Relaxed surfaces of In2Al3P5 (Cmc21)

Miller indices refer to the conventional cell with roughly a = 19.9 Å, b = 6.9 Å, c = 6.5 Å. A slab's termination, or an adsorbate's site, needn't be the most stable one. Unless it was free, the lattice is the bulk crystal's, which may come from another functional.

A (100) slab (12 Al, 8 In and 20 P atoms), relaxed in r2SCAN:
40
Lattice="6.5333 0 0 0 6.8806 0 0 0 32.1615" pbc="T T F"
P 0.642 2.033 7.005
P 3.908 4.847 7.005
In 2.996 2.589 7.565
In 6.263 4.292 7.565
Al 0.06 1.155 9.12
Al 3.326 5.725 9.12
P 4.18 1.08 9.232
P 0.913 5.8 9.232
P 0.902 2.337 11.061
Al 3.328 2.289 11.109
P 4.169 4.544 11.061
Al 0.061 4.592 11.109
Al 0.052 1.132 12.944
P 4.194 1.078 12.95
Al 3.319 5.749 12.944
P 0.927 5.803 12.95
P 0.764 2.178 14.935
P 4.03 4.703 14.935
In 3.295 2.278 15.014
In 0.029 4.603 15.014
In 0.029 1.162 17.147
In 3.295 5.718 17.147
P 4.03 1.263 17.226
P 0.764 5.618 17.226
Al 3.319 2.308 19.218
P 0.927 2.363 19.212
P 4.194 4.518 19.212
Al 0.052 4.572 19.218
P 4.169 1.103 21.101
Al 0.061 1.151 21.052
Al 3.328 5.729 21.052
P 0.902 5.777 21.101
P 0.913 2.36 22.93
P 4.18 4.521 22.93
Al 3.326 2.285 23.041
Al 0.06 4.596 23.041
In 6.263 0.851 24.597
In 2.996 6.029 24.597
P 3.908 1.407 25.157
P 0.642 5.474 25.157

A (110) slab (12 Al, 8 In and 20 P atoms), relaxed in r2SCAN with the first 16 atoms held:
40
Lattice="6.5333 0 0 0 10.5628 0 0 0 26.4898" pbc="T T F"
P 4.15 9.167 11.011
Al 0.007 9.16 11.059
Al 3.285 0.748 11.557
P 0.868 0.763 11.6
In 6.522 5.203 12.461
P 3.989 5.178 12.576
P 0.722 7.626 12.699
In 3.255 7.601 12.814
Al 0.018 1.493 13.719
P 4.135 1.478 13.675
Al 3.274 3.644 14.216
P 0.883 3.637 14.264
In 6.522 8.358 15.013
P 3.989 8.449 15.088
Al 3.274 0.105 15.435
P 0.883 0.14 15.469
P 4.106 9.761 7.122
P 0.861 1.535 7.658
Al 6.279 10.104 7.796
Al 3.057 0.973 8.129
P 3.85 6.116 8.261
In 6.209 6.229 8.881
Al 3.363 8.342 8.877
P 0.914 8.43 8.955
Al 0.033 2.132 9.787
P 4.15 2.159 9.828
P 0.734 4.361 10.174
In 3.278 4.562 10.181
P 4.164 4.385 16.306
Al 0.044 4.331 16.398
P 0.709 6.6 16.733
In 3.252 6.728 16.871
P 4.18 0.83 17.541
Al 2.965 2.814 17.531
Al 0.094 0.882 17.628
P 0.814 3.054 18.205
In 6.216 7.917 18.64
In 2.972 9.595 18.899
P 3.896 7.311 19.276
P 0.618 10.063 19.48

A (310) slab (18 Al, 12 In and 30 P atoms), relaxed in r2SCAN:
60
Lattice="6.5333 0 0 0 14.3616 0 0 0 28.1652" pbc="T T F"
P 0.889 0.613 7.062
Al 3.064 0.295 7.743
P 0.608 4.299 7.741
P 4.163 12.643 7.674
Al 6.348 13.262 8.133
In 2.93 4.196 8.471
P 0.614 8.326 8.474
Al 0.136 2.192 8.669
P 4.223 2.066 8.76
In 2.91 8.224 9.301
In 0.088 6.046 9.512
P 4.057 6.031 9.775
P 0.929 12.269 9.933
Al 3.34 12.258 9.853
In 0.034 9.888 10.382
P 4.034 10.094 10.526
P 0.918 1.688 10.919
Al 3.343 1.629 10.962
P 4.202 13.832 11.441
Al 0.068 13.877 11.478
P 0.918 5.457 11.918
Al 3.312 5.419 11.964
Al 0.084 3.305 12.475
P 4.193 3.258 12.493
P 0.758 9.178 12.747
In 3.292 9.29 12.845
Al 0.067 7.043 13.468
P 4.202 6.994 13.5
P 0.775 13.251 13.623
In 3.305 13.3 13.76
In 0.039 10.951 14.405
P 4.041 11 14.542
Al 3.333 2.846 14.697
P 0.935 2.896 14.666
In 0.025 0.6 15.32
P 4.024 0.712 15.418
P 0.926 6.631 15.672
Al 3.351 6.585 15.69
P 4.185 4.433 16.247
Al 0.045 4.471 16.201
P 0.936 10.419 16.725
Al 3.335 10.373 16.687
P 4.185 8.201 17.246
Al 0.076 8.26 17.203
P 0.767 14.157 17.639
In 3.301 0.001 17.783
P 4.196 11.982 18.232
Al 0.073 11.993 18.312
P 0.79 3.859 18.39
In 3.355 3.844 18.653
In 6.177 1.665 18.865
P 0.957 7.823 19.406
Al 3.403 7.697 19.496
P 3.881 1.563 19.691
In 6.197 5.693 19.694
Al 3.081 10.989 20.032
P 3.875 5.59 20.425
Al 6.33 9.595 20.423
P 0.896 11.607 20.491
P 4.155 9.277 21.103

A (510) slab (18 Al, 12 In and 30 P atoms), relaxed in r2SCAN:
60
Lattice="6.5333 0 0 0 19.8903 0 0 0 22.7577" pbc="T T F"
P 0.618 4.001 6.819
P 0.848 8.25 7.069
P 0.619 19.704 7.1
P 0.86 12.102 7.369
P 0.877 15.939 7.371
In 2.907 4.072 7.65
Al 2.977 8.192 7.795
In 2.947 19.796 7.816
Al 3.031 12.058 7.983
Al 3.028 15.893 8.063
In 0.106 6.095 8.195
In 0.097 1.992 8.317
P 4.069 6.206 8.334
Al 0.14 10.091 8.354
P 4.231 10.086 8.358
Al 0.175 14.025 8.544
Al 0.154 17.868 8.516
P 4.067 2.031 8.586
P 4.234 13.965 8.634
P 4.242 17.8 8.653
P 0.785 5.859 10.698
P 0.788 9.998 10.652
P 0.942 2.009 10.793
In 3.328 5.971 10.814
In 3.329 10.072 10.827
P 0.956 14.138 10.813
P 0.937 17.994 10.815
Al 3.339 1.972 10.865
Al 3.352 14.077 10.9
Al 3.361 17.946 10.898
P 4.203 0.024 11.943
Al 0.095 0.072 11.859
Al 0.085 3.941 11.858
P 4.222 3.88 11.945
In 0.062 7.946 11.931
In 0.061 12.048 11.944
Al 0.073 16.046 11.893
P 4.209 16.009 11.965
P 4.055 8.02 12.106
P 4.052 12.159 12.059
P 0.975 0.218 14.105
P 0.967 4.053 14.124
Al 3.421 0.151 14.242
Al 3.442 3.993 14.214
P 0.8 15.987 14.172
P 0.965 7.933 14.4
Al 3.407 7.927 14.403
P 0.802 11.812 14.424
In 3.364 16.026 14.44
In 3.373 11.923 14.563
Al 6.294 2.125 14.695
Al 6.297 5.96 14.775
In 6.214 18.112 14.942
Al 6.244 9.826 14.963
In 6.174 13.946 15.108
P 4.144 2.079 15.387
P 4.127 5.916 15.388
P 4.114 9.768 15.689
P 3.885 18.204 15.657
P 3.884 14.017 15.939
